Relaxed structures: R-3m Bi(0001) on Pnma MoO3(100)

5 cells of Bi(0001) on 6 of MoO3(100), with [10-10] along [001]; the film is strained by −0.4% and −2.2% in the plane and +2.0% along its normal. The learned potential PET-MAD placed the film on the substrate, for up to three pairs of terminations. DFT then relaxed up to 6 Å on each side of the interface, with the rest of the substrate held and the rest of the film rigid, and the same atoms of each slab alone.

The strained slab of R-3m Bi(0001) alone (Bi30), relaxed in r2SCAN+rVV10:
30
Lattice="0 7.8029 0 -11.0606 -3.9015 0 0 0 23.04" pbc="T T F"
Bi -7.255 -2.079 6.526
Bi -9.468 1.823 6.526
Bi -5.043 1.823 6.524
Bi -0.619 1.824 6.525
Bi -2.83 5.726 6.524
Bi -9.466 -0.773 8.166
Bi -5.041 -0.772 8.165
Bi -7.253 3.128 8.165
Bi -2.83 3.13 8.164
Bi -0.618 7.031 8.165
Bi -7.247 0.551 10.691
Bi -2.823 0.551 10.691
Bi -9.459 4.452 10.691
Bi -5.035 4.453 10.691
Bi -0.611 4.452 10.691
Bi -7.245 -2.042 12.322
Bi -9.457 1.859 12.322
Bi -5.033 1.859 12.322
Bi -0.609 1.859 12.322
Bi -2.821 5.761 12.322
Bi -9.463 -0.714 14.899
Bi -5.039 -0.714 14.899
Bi -7.251 3.188 14.899
Bi -2.827 3.188 14.899
Bi -0.615 7.089 14.899
Bi -9.462 -3.297 16.531
Bi -7.25 0.604 16.531
Bi -2.826 0.604 16.531
Bi -5.038 4.506 16.531
Bi -0.614 4.506 16.531
